Relaxed structures: P4/nmm BiOF(001) on Pmc21 InGaN2(010) [wurtzite (10-10)]

4 cells of BiOF(001) on 3 of InGaN2(010), with [110] along [001]; the film is strained by +3.3% and −5.0% in the plane and +1.3% along its normal. The learned potential PET-MAD placed the film on the substrate, for up to three pairs of terminations. DFT then relaxed up to 6 Å on each side of the interface, with the rest of the substrate held and the rest of the film rigid, and the same atoms of each slab alone.

The interface (24 Bi, 24 F, 24 Ga, 24 In, 48 N and 24 O atoms), relaxed in r2SCAN+rVV10:
168
Lattice="0 5.4497 0 -10.0234 0 0 0 0 53.76" pbc="T T F"
N -8.353 3.511 6.747
N -5.012 3.511 6.747
N -1.671 3.511 6.747
Ga -8.356 5.277 7.113
Ga -5.015 5.277 7.113
Ga -1.673 5.277 7.113
N -6.685 0.595 7.696
N -3.344 0.595 7.696
N -0.003 0.595 7.696
In -6.681 2.744 7.694
In -3.34 2.744 7.694
In 0.001 2.744 7.694
In -6.685 5.421 9.848
In -3.344 5.421 9.848
In -0.003 5.421 9.848
N -6.684 3.261 9.858
N -3.343 3.261 9.858
N -0.002 3.261 9.858
Ga -8.354 2.728 10.76
Ga -5.013 2.728 10.76
Ga -1.671 2.728 10.76
N -8.355 0.78 10.87
N -5.014 0.78 10.87
N -1.673 0.78 10.87
N -8.353 3.499 12.549
N -5.012 3.499 12.549
N -1.671 3.499 12.549
Ga -8.353 5.442 12.648
Ga -5.012 5.442 12.648
Ga -1.671 5.442 12.648
N -6.682 0.553 13.557
N -3.341 0.553 13.557
N 0 0.553 13.557
In -6.682 2.724 13.623
In -3.341 2.724 13.623
In 0 2.724 13.623
In -6.682 5.449 15.646
In -3.341 5.449 15.646
In 0 5.449 15.646
N -6.682 3.278 15.712
N -3.341 3.278 15.712
N 0 3.278 15.712
Ga -8.353 2.717 16.621
Ga -5.012 2.717 16.621
Ga -1.671 2.717 16.621
N -8.353 0.774 16.72
N -5.012 0.774 16.72
N -1.671 0.774 16.72
N -8.353 3.499 18.398
N -5.012 3.499 18.398
N -1.671 3.499 18.398
Ga -8.353 5.442 18.496
Ga -5.012 5.442 18.496
Ga -1.671 5.442 18.496
N -6.682 0.553 19.405
N -3.341 0.553 19.405
N 0 0.553 19.405
In -6.682 2.724 19.471
In -3.341 2.724 19.471
In 0 2.724 19.471
In -6.682 5.449 21.495
In -3.341 5.449 21.495
In 0 5.449 21.495
N -6.682 3.278 21.561
N -3.341 3.278 21.561
N 0 3.278 21.561
Ga -8.353 2.717 22.47
Ga -5.012 2.717 22.47
Ga -1.671 2.717 22.47
N -8.353 0.774 22.568
N -5.012 0.774 22.568
N -1.671 0.774 22.568
N -8.353 3.517 24.22
N -4.978 3.505 24.239
N -1.705 3.505 24.239
Ga -8.353 0.006 24.346
Ga -4.995 0 24.367
Ga -1.687 0 24.367
N -6.681 0.555 25.242
N -0.002 0.555 25.242
In -6.672 2.713 25.224
In -0.01 2.713 25.224
N -3.341 0.529 25.331
In -3.341 2.7 25.34
N -6.649 3.335 27.289
N -0.033 3.335 27.288
In -9.977 0.04 27.378
In -6.728 0.04 27.379
N -3.341 3.231 27.511
In -3.341 5.401 27.517
Ga -8.353 2.736 27.988
Ga -5.085 2.546 28.106
Ga -1.597 2.546 28.106
N -8.353 0.932 28.405
N -5.056 0.713 28.472
N -1.626 0.713 28.471
F -8.353 3.94 29.547
F -5.6 2.978 29.973
F -1.081 2.978 29.973
F -3.34 4.901 30.385
Bi -5.711 5.178 30.954
Bi -0.966 5.178 30.953
Bi -3.339 2.463 31.124
Bi -8.35 2.247 31.178
O -4.598 1.103 32.332
O -2.079 1.103 32.331
O -9.61 3.65 32.32
O -7.091 3.65 32.321
O -4.602 3.8 32.397
O -2.076 3.8 32.396
O -9.627 0.915 32.451
O -7.074 0.916 32.453
Bi -5.869 2.408 33.693
Bi -0.808 2.408 33.692
Bi -8.351 4.999 33.659
Bi -3.338 5.068 33.713
F -8.351 2.391 34.549
F -3.339 2.702 34.544
F -5.798 4.923 34.567
F -0.881 4.926 34.566
F -5.843 2.36 36.467
F -0.832 2.36 36.467
F -8.349 5.084 36.467
F -3.338 5.084 36.467
Bi -8.351 2.365 37.323
Bi -3.339 2.365 37.323
Bi -5.845 5.09 37.323
Bi -0.833 5.09 37.323
O -9.603 1 38.634
O -7.097 1.001 38.633
O -4.591 1 38.634
O -2.085 1.001 38.633
O -9.603 3.726 38.633
O -7.097 3.725 38.634
O -4.591 3.726 38.633
O -2.086 3.725 38.634
Bi -5.841 2.366 39.945
Bi -0.83 2.366 39.945
Bi -8.347 5.091 39.945
Bi -3.336 5.091 39.945
F -8.351 2.359 40.8
F -3.339 2.359 40.8
F -5.845 5.083 40.8
F -0.834 5.083 40.8
F -5.832 2.338 42.712
F -0.82 2.338 42.712
F -8.338 5.063 42.712
F -3.326 5.063 42.712
Bi -8.37 2.374 43.586
Bi -3.358 2.374 43.586
Bi -5.864 5.099 43.586
Bi -0.852 5.099 43.586
O -9.609 1 44.885
O -7.104 1.004 44.885
O -4.597 1 44.885
O -2.092 1.004 44.885
O -9.61 3.729 44.885
O -7.103 3.724 44.885
O -4.598 3.729 44.885
O -2.091 3.724 44.885
Bi -5.916 2.363 46.197
Bi -0.905 2.363 46.197
Bi -8.422 5.088 46.197
Bi -3.411 5.088 46.197
F -8.231 2.363 47.006
F -3.22 2.363 47.006
F -5.725 5.088 47.006
F -0.714 5.088 47.006

The strained slab of P4/nmm BiOF(001) alone (24 Bi, 24 F and 24 O atoms), relaxed in r2SCAN+rVV10:
72
Lattice="0 5.4497 0 -10.0234 0 0 0 0 30.24" pbc="T T F"
F -5.825 2.656 6.755
F -0.815 2.656 6.754
F -8.326 4.807 6.757
F -3.316 4.804 6.758
Bi -8.359 2.457 7.57
Bi -3.347 2.457 7.572
Bi -5.854 5.005 7.572
Bi -0.844 5.005 7.571
O -9.604 1.009 8.852
O -7.098 1.002 8.852
O -4.592 1.01 8.852
O -2.085 1.001 8.851
O -9.605 3.733 8.906
O -7.097 3.726 8.907
O -4.593 3.733 8.906
O -2.086 3.727 8.908
Bi -5.847 2.295 10.185
Bi -0.836 2.295 10.185
Bi -8.354 5.164 10.185
Bi -3.343 5.166 10.185
F -8.346 2.172 11.053
F -3.334 2.176 11.05
F -5.837 5.287 11.054
F -0.826 5.288 11.056
F -5.841 2.368 12.976
F -0.829 2.368 12.976
F -8.347 5.093 12.976
F -3.335 5.093 12.976
Bi -8.348 2.374 13.832
Bi -3.336 2.374 13.832
Bi -5.842 5.098 13.832
Bi -0.83 5.098 13.832
O -9.6 1.009 15.143
O -7.094 1.01 15.142
O -4.589 1.009 15.143
O -2.082 1.01 15.142
O -9.6 3.734 15.142
O -7.095 3.734 15.143
O -4.588 3.734 15.142
O -2.083 3.734 15.143
Bi -5.839 2.375 16.454
Bi -0.827 2.375 16.454
Bi -8.345 5.1 16.454
Bi -3.333 5.1 16.454
F -8.348 2.368 17.309
F -3.337 2.368 17.309
F -5.842 5.092 17.309
F -0.831 5.092 17.309
F -5.829 2.347 19.221
F -0.818 2.347 19.221
F -8.335 5.072 19.221
F -3.323 5.072 19.221
Bi -8.367 2.383 20.095
Bi -3.355 2.383 20.095
Bi -5.861 5.108 20.095
Bi -0.85 5.108 20.095
O -9.606 1.008 21.394
O -7.101 1.013 21.393
O -4.594 1.008 21.394
O -2.09 1.013 21.393
O -9.607 3.737 21.393
O -7.1 3.733 21.394
O -4.595 3.737 21.393
O -2.088 3.733 21.394
Bi -5.914 2.372 22.706
Bi -0.902 2.372 22.706
Bi -8.419 5.097 22.706
Bi -3.408 5.097 22.706
F -8.228 2.372 23.515
F -3.217 2.372 23.515
F -5.723 5.096 23.515
F -0.711 5.096 23.515

The interface (24 Bi, 24 F, 24 Ga, 24 In, 48 N and 24 O atoms), relaxed in r2SCAN+rVV10:
168
Lattice="0 5.4497 0 -10.0234 0 0 0 0 53.76" pbc="T T F"
N -10.022 3.218 6.836
N -6.681 3.218 6.836
N -3.34 3.218 6.836
In -6.683 5.247 7.062
In -3.342 5.247 7.062
In -0.001 5.247 7.062
Ga -8.351 2.714 7.674
Ga -5.01 2.714 7.674
Ga -1.669 2.714 7.674
N -8.354 0.776 7.877
N -5.013 0.776 7.877
N -1.672 0.776 7.877
N -8.353 3.503 9.528
N -5.012 3.503 9.528
N -1.671 3.503 9.528
Ga -8.353 5.433 9.7
Ga -5.011 5.433 9.7
Ga -1.67 5.433 9.7
N -6.682 0.567 10.552
N -3.341 0.567 10.552
N 0 0.567 10.552
In -6.682 2.741 10.597
In -3.341 2.741 10.597
In 0 2.741 10.597
In -6.682 5.449 12.633
In -3.341 5.449 12.633
In 0 5.449 12.633
N -6.682 3.278 12.699
N -3.341 3.278 12.699
N 0 3.278 12.699
Ga -8.353 2.717 13.608
Ga -5.012 2.717 13.608
Ga -1.671 2.717 13.608
N -8.353 0.774 13.707
N -5.012 0.774 13.707
N -1.671 0.774 13.707
N -8.353 3.499 15.385
N -5.012 3.499 15.385
N -1.671 3.499 15.385
Ga -8.353 5.442 15.483
Ga -5.012 5.442 15.483
Ga -1.671 5.442 15.483
N -6.682 0.553 16.392
N -3.341 0.553 16.392
N 0 0.553 16.392
In -6.682 2.724 16.458
In -3.341 2.724 16.458
In 0 2.724 16.458
N -6.682 3.278 18.548
N -3.341 3.278 18.548
N 0 3.278 18.548
In -6.682 5.449 18.482
In -3.341 5.449 18.482
In 0 5.449 18.482
Ga -8.353 2.717 19.457
Ga -5.012 2.717 19.457
Ga -1.671 2.717 19.457
N -8.353 0.774 19.555
N -5.012 0.774 19.555
N -1.671 0.774 19.555
N -8.353 3.499 21.233
N -5.012 3.499 21.233
N -1.671 3.499 21.233
Ga -8.353 5.442 21.332
Ga -5.012 5.442 21.332
Ga -1.671 5.442 21.332
N -6.682 0.553 22.241
N -3.341 0.553 22.241
N 0 0.553 22.241
In -6.682 2.724 22.307
In -3.341 2.724 22.307
In 0 2.724 22.307
In -0.006 0.028 24.346
In -6.67 0.01 24.354
In -3.358 0.007 24.353
N -6.667 3.284 24.387
N -3.364 3.281 24.388
N -0.007 3.304 24.374
Ga -8.355 2.732 25.232
Ga -1.678 2.727 25.237
Ga -5.017 2.69 25.285
N -8.346 0.799 25.399
N -1.687 0.793 25.411
N -5.012 0.749 25.482
N -8.334 3.548 27.003
N -1.704 3.535 27.011
N -5.018 3.436 27.113
Ga -8.372 0.029 27.236
Ga -1.655 0.017 27.247
Ga -5.021 5.371 27.334
In -6.74 2.518 27.908
In -3.305 2.5 27.902
In -0.001 2.714 27.895
N -0.001 0.639 28.087
N -6.705 0.449 28.169
N -3.328 0.427 28.192
F -0.071 3.943 29.786
F -7.535 2.584 30.008
F -2.677 2.585 30.032
F -5.045 4.545 30.25
Bi -7.561 4.837 30.912
Bi -2.727 4.85 30.861
Bi -5.124 2.132 31.047
Bi -0.118 2.002 31.09
O -3.865 0.771 32.248
O -8.86 0.628 32.34
O -6.378 0.778 32.256
O -8.868 3.377 32.275
O -1.36 3.373 32.297
O -6.379 3.49 32.3
O -3.859 3.47 32.317
O -1.387 0.64 32.355
Bi -7.641 2.106 33.62
Bi -2.596 2.096 33.611
Bi -0.125 4.732 33.591
Bi -5.114 4.775 33.614
F -0.092 2.068 34.474
F -5.146 2.33 34.458
F -7.569 4.627 34.479
F -2.653 4.657 34.485
F -7.635 2.049 36.379
F -2.623 2.049 36.379
F -5.129 4.774 36.379
F -0.117 4.774 36.379
Bi -5.13 2.054 37.235
Bi -0.118 2.054 37.235
Bi -7.636 4.779 37.235
Bi -2.624 4.779 37.235
O -8.888 0.69 38.545
O -6.383 0.69 38.546
O -3.876 0.69 38.545
O -1.371 0.69 38.546
O -8.889 3.414 38.546
O -6.382 3.415 38.545
O -3.877 3.414 38.546
O -1.371 3.415 38.545
Bi -7.633 2.055 39.857
Bi -2.621 2.055 39.857
Bi -5.127 4.78 39.857
Bi -0.115 4.78 39.857
F -5.131 2.048 40.712
F -0.119 2.048 40.712
F -7.636 4.773 40.712
F -2.625 4.773 40.712
F -7.623 2.028 42.624
F -2.612 2.028 42.624
F -5.117 4.752 42.624
F -0.106 4.752 42.624
Bi -5.149 2.063 43.498
Bi -0.138 2.063 43.498
Bi -7.655 4.788 43.498
Bi -2.644 4.788 43.498
O -8.895 0.693 44.797
O -6.388 0.689 44.797
O -3.884 0.693 44.797
O -1.377 0.689 44.797
O -8.894 3.414 44.797
O -6.389 3.418 44.797
O -3.882 3.414 44.797
O -1.378 3.418 44.797
Bi -7.708 2.052 46.109
Bi -2.696 2.052 46.109
Bi -5.202 4.777 46.109
Bi -0.19 4.777 46.109
F -5.011 2.052 46.918
F 0.001 2.052 46.918
F -7.517 4.777 46.918
F -2.505 4.777 46.918
